Relaxed surfaces of Cr4Al (I4/m)

Miller indices refer to the conventional cell with roughly a = 6.5 Å, c = 2.9 Å. A slab's termination, or an adsorbate's site, needn't be the most stable one. Unless it was free, the lattice is the bulk crystal's, which may come from another functional.

A (100) slab (4 Al and 16 Cr atoms), relaxed in RPBE:
20
Lattice="2.9728 0 0 0 6.5855 0 0 0 26.6573" pbc="T T F"
Cr 1.486 0.767 7.161
Cr 0 5.444 7.693
Al 1.486 3.323 8.355
Cr 0 1.296 9.137
Cr 1.486 5.869 9.617
Cr 0 4.007 10.442
Cr 1.486 2.048 10.975
Al 0 6.581 11.678
Cr 1.486 4.543 12.404
Cr 0 2.573 12.936
Cr 1.486 0.719 13.722
Cr 0 5.336 14.254
Al 1.486 3.298 14.979
Cr 0 1.245 15.682
Cr 1.486 5.871 16.216
Cr 0 4.009 17.04
Cr 1.486 1.997 17.521
Al 0 6.556 18.302
Cr 1.486 4.434 18.964
Cr 0 2.526 19.497

A (100) slab with H added as an adsorbate (12 Al, 48 Cr and 1 H atoms, net moment 0.6 μB), relaxed in RPBE with the first 30 atoms held:
61
Lattice="2.9728 6.5855 0 -5.9456 6.5855 0 0 0 26.6573" pbc="T T F"
Cr -4.459 7.352 5.911
Cr -1.486 7.352 5.911
Cr 1.486 7.352 5.911
Cr -2.973 5.444 6.443
Cr 0 5.444 6.443
Cr -2.973 12.03 6.443
Al -1.486 3.323 7.105
Al 1.486 3.323 7.105
Al -1.486 9.908 7.105
Cr 0 1.296 7.887
Cr -2.973 7.882 7.887
Cr 0 7.882 7.887
Cr -4.459 5.869 8.367
Cr -1.486 5.869 8.367
Cr 1.486 5.869 8.367
Cr -2.973 4.007 9.192
Cr 0 4.007 9.192
Cr -2.973 10.593 9.192
Cr -1.486 2.048 9.725
Cr -4.459 8.634 9.725
Cr -1.486 8.634 9.725
Al -2.973 6.581 10.428
Al 0 6.581 10.428
Al -2.973 13.166 10.428
Cr -1.486 4.543 11.154
Cr 1.486 4.543 11.154
Cr -1.486 11.128 11.154
Cr 0 2.573 11.686
Cr -2.973 9.159 11.686
Cr 0 9.159 11.686
Cr -4.46 7.305 12.471
Cr -1.486 7.304 12.471
Cr 1.487 7.301 12.475
Cr -2.973 5.336 13.003
Cr 0 5.335 13.006
Cr -2.973 11.921 13.006
Al -1.489 3.296 13.728
Al 1.486 3.296 13.727
Al -1.483 9.882 13.729
Cr -0.003 1.243 14.435
Cr -2.971 7.833 14.431
Cr 0.001 7.825 14.434
Cr -4.458 5.875 14.964
Cr -1.489 5.873 14.964
Cr 1.488 5.862 14.984
Cr -2.973 4.006 15.794
Cr -0.004 4.015 15.782
Cr -2.969 10.605 15.783
Cr -1.491 1.998 16.27
Cr -4.459 8.6 16.265
Cr -1.481 8.586 16.268
Al -5.938 6.576 17.063
Al -2.969 6.583 17.055
Al -0.012 6.554 17.054
Cr -1.49 4.439 17.713
Cr 1.487 4.475 17.69
Cr -1.484 11.031 17.71
Cr -2.989 9.153 18.25
Cr 0.016 2.568 18.25
Cr -0.002 9.108 18.254
H 1.488 3.432 19.197

A (100) slab with H added as an adsorbate (12 Al, 48 Cr and 1 H atoms, net moment 0.3 μB), relaxed in RPBE with the first 30 atoms held:
61
Lattice="2.9728 6.5855 0 -5.9456 6.5855 0 0 0 26.6573" pbc="T T F"
Cr -4.459 7.352 5.911
Cr -1.486 7.352 5.911
Cr 1.486 7.352 5.911
Cr -2.973 5.444 6.443
Cr 0 5.444 6.443
Cr -2.973 12.03 6.443
Al -1.486 3.323 7.105
Al 1.486 3.323 7.105
Al -1.486 9.908 7.105
Cr 0 1.296 7.887
Cr -2.973 7.882 7.887
Cr 0 7.882 7.887
Cr -4.459 5.869 8.367
Cr -1.486 5.869 8.367
Cr 1.486 5.869 8.367
Cr -2.973 4.007 9.192
Cr 0 4.007 9.192
Cr -2.973 10.593 9.192
Cr -1.486 2.048 9.725
Cr -4.459 8.634 9.725
Cr -1.486 8.634 9.725
Al -2.973 6.581 10.428
Al 0 6.581 10.428
Al -2.973 13.166 10.428
Cr -1.486 4.543 11.154
Cr 1.486 4.543 11.154
Cr -1.486 11.128 11.154
Cr 0 2.573 11.686
Cr -2.973 9.159 11.686
Cr 0 9.159 11.686
Cr -4.46 7.304 12.472
Cr -1.486 7.304 12.472
Cr 1.487 7.304 12.472
Cr -2.973 5.337 13.004
Cr 0 5.338 13.004
Cr -2.973 11.921 13.006
Al -1.487 3.299 13.73
Al 1.482 3.297 13.726
Al -1.481 9.882 13.727
Cr -0.001 1.246 14.426
Cr -2.973 7.83 14.426
Cr 0.001 7.832 14.432
Cr -4.453 5.867 14.968
Cr -1.488 5.875 14.975
Cr 1.483 5.869 14.968
Cr -2.971 4.021 15.792
Cr -0.002 4.021 15.787
Cr -2.972 10.596 15.772
Cr -1.49 2.009 16.266
Cr -4.456 8.596 16.263
Cr -1.487 8.582 16.272
Al -2.971 13.168 17.021
Al -2.983 6.577 17.058
Al 0.009 6.557 17.058
Cr -1.484 4.442 17.722
Cr 1.536 4.457 17.732
Cr -1.539 11.036 17.735
Cr -0.004 2.541 18.244
Cr -2.977 9.103 18.221
Cr 0.005 9.109 18.245
H -2.975 10.814 18.97

A (100) slab with H added as an adsorbate (12 Al, 48 Cr and 1 H atoms), relaxed in RPBE with the first 30 atoms held:
61
Lattice="2.9728 6.5855 0 -5.9456 6.5855 0 0 0 26.6573" pbc="T T F"
Cr -4.459 7.352 5.911
Cr -1.486 7.352 5.911
Cr 1.486 7.352 5.911
Cr -2.973 5.444 6.443
Cr 0 5.444 6.443
Cr -2.973 12.03 6.443
Al -1.486 3.323 7.105
Al 1.486 3.323 7.105
Al -1.486 9.908 7.105
Cr 0 1.296 7.887
Cr -2.973 7.882 7.887
Cr 0 7.882 7.887
Cr -4.459 5.869 8.367
Cr -1.486 5.869 8.367
Cr 1.486 5.869 8.367
Cr -2.973 4.007 9.192
Cr 0 4.007 9.192
Cr -2.973 10.593 9.192
Cr -1.486 2.048 9.725
Cr -4.459 8.634 9.725
Cr -1.486 8.634 9.725
Al -2.973 6.581 10.428
Al 0 6.581 10.428
Al -2.973 13.166 10.428
Cr -1.486 4.543 11.154
Cr 1.486 4.543 11.154
Cr -1.486 11.128 11.154
Cr 0 2.573 11.686
Cr -2.973 9.159 11.686
Cr 0 9.159 11.686
Cr -4.46 7.305 12.471
Cr -1.486 7.304 12.47
Cr 1.487 7.304 12.472
Cr -2.972 5.337 13.003
Cr 0 5.338 13.004
Cr -2.973 11.924 13.004
Al -1.481 3.295 13.723
Al 1.485 3.3 13.727
Al -1.491 9.884 13.722
Cr 0.004 1.245 14.436
Cr -2.974 7.834 14.422
Cr -0.002 7.83 14.429
Cr -4.452 5.873 14.971
Cr -1.493 5.872 14.969
Cr 1.486 5.877 14.975
Cr -2.973 3.994 15.76
Cr 0 4.012 15.788
Cr -2.972 10.601 15.784
Cr -1.486 2 16.273
Cr -4.457 8.599 16.269
Cr -1.489 8.595 16.263
Al -2.972 6.586 17.03
Al -0.016 6.558 17.051
Al -2.958 13.15 17.06
Cr -1.538 4.446 17.709
Cr 1.484 4.45 17.708
Cr -1.435 11.038 17.705
Cr -0.001 2.555 18.247
Cr -0.008 9.077 18.252
Cr -2.964 9.175 18.252
H -2.975 5.368 18.527

A (100) slab with N added as an adsorbate (12 Al, 48 Cr and 1 N atoms, net moment 0.8 μB), relaxed in RPBE with the first 30 atoms held:
61
Lattice="2.9728 6.5855 0 -5.9456 6.5855 0 0 0 26.6573" pbc="T T F"
Cr -4.459 7.352 5.911
Cr -1.486 7.352 5.911
Cr 1.486 7.352 5.911
Cr -2.973 5.444 6.443
Cr 0 5.444 6.443
Cr -2.973 12.03 6.443
Al -1.486 3.323 7.105
Al 1.486 3.323 7.105
Al -1.486 9.908 7.105
Cr 0 1.296 7.887
Cr -2.973 7.882 7.887
Cr 0 7.882 7.887
Cr -4.459 5.869 8.367
Cr -1.486 5.869 8.367
Cr 1.486 5.869 8.367
Cr -2.973 4.007 9.192
Cr 0 4.007 9.192
Cr -2.973 10.593 9.192
Cr -1.486 2.048 9.725
Cr -4.459 8.634 9.725
Cr -1.486 8.634 9.725
Al -2.973 6.581 10.428
Al 0 6.581 10.428
Al -2.973 13.166 10.428
Cr -1.486 4.543 11.154
Cr 1.486 4.543 11.154
Cr -1.486 11.128 11.154
Cr 0 2.573 11.686
Cr -2.973 9.159 11.686
Cr 0 9.159 11.686
Cr -4.459 7.303 12.47
Cr -1.487 7.303 12.469
Cr 1.487 7.301 12.473
Cr -2.973 5.335 13.003
Cr 0 5.334 13.005
Cr -2.973 11.92 13.005
Al -1.488 3.296 13.731
Al 1.487 3.3 13.729
Al -1.485 9.882 13.733
Cr -0.003 1.245 14.428
Cr -2.971 7.833 14.426
Cr 0.001 7.829 14.428
Cr -4.455 5.877 14.965
Cr -1.493 5.87 14.96
Cr 1.491 5.868 14.978
Cr -2.972 4.007 15.8
Cr -0.005 4.005 15.789
Cr -2.969 10.598 15.796
Cr -1.486 1.997 16.261
Cr -4.458 8.605 16.258
Cr -1.487 8.581 16.261
Al -5.934 6.59 17.048
Al -2.965 6.589 17.043
Al -0.018 6.554 17.024
Cr -1.479 4.422 17.7
Cr 1.485 4.53 17.673
Cr -1.489 11.01 17.701
Cr -0.001 9.092 18.236
Cr 0.032 2.534 18.274
Cr -3.003 9.112 18.284
N -4.458 9.842 19.102

A (100) slab (12 Al and 48 Cr atoms), relaxed in RPBE with the first 30 atoms held:
60
Lattice="2.9728 6.5855 0 -5.9456 6.5855 0 0 0 26.6573" pbc="T T F"
Cr -4.459 7.352 5.911
Cr -1.486 7.352 5.911
Cr 1.486 7.352 5.911
Cr -2.973 5.444 6.443
Cr 0 5.444 6.443
Cr -2.973 12.03 6.443
Al -1.486 3.323 7.105
Al 1.486 3.323 7.105
Al -1.486 9.908 7.105
Cr 0 1.296 7.887
Cr -2.973 7.882 7.887
Cr 0 7.882 7.887
Cr -4.459 5.869 8.367
Cr -1.486 5.869 8.367
Cr 1.486 5.869 8.367
Cr -2.973 4.007 9.192
Cr 0 4.007 9.192
Cr -2.973 10.593 9.192
Cr -1.486 2.048 9.725
Cr -4.459 8.634 9.725
Cr -1.486 8.634 9.725
Al -2.973 6.581 10.428
Al 0 6.581 10.428
Al -2.973 13.166 10.428
Cr -1.486 4.543 11.154
Cr 1.486 4.543 11.154
Cr -1.486 11.128 11.154
Cr 0 2.573 11.686
Cr -2.973 9.159 11.686
Cr 0 9.159 11.686
Cr -4.459 7.305 12.471
Cr -1.486 7.305 12.471
Cr 1.486 7.305 12.471
Cr -2.973 5.335 13.004
Cr 0 5.335 13.004
Cr -2.973 11.92 13.004
Al -1.486 3.296 13.729
Al 1.486 3.296 13.729
Al -1.486 9.882 13.729
Cr 0 1.244 14.432
Cr -2.973 7.829 14.432
Cr 0 7.829 14.432
Cr -4.459 5.871 14.966
Cr -1.486 5.871 14.965
Cr 1.487 5.871 14.965
Cr -2.973 4.009 15.791
Cr 0 4.009 15.791
Cr -2.973 10.594 15.791
Cr -1.487 1.996 16.272
Cr -4.459 8.582 16.272
Cr -1.486 8.582 16.272
Al -2.973 6.554 17.053
Al 0 6.554 17.053
Al -2.973 13.14 17.053
Cr -1.487 4.432 17.717
Cr 1.486 4.433 17.716
Cr -1.487 11.018 17.717
Cr 0 2.525 18.249
Cr -2.973 9.11 18.249
Cr 0 9.11 18.249
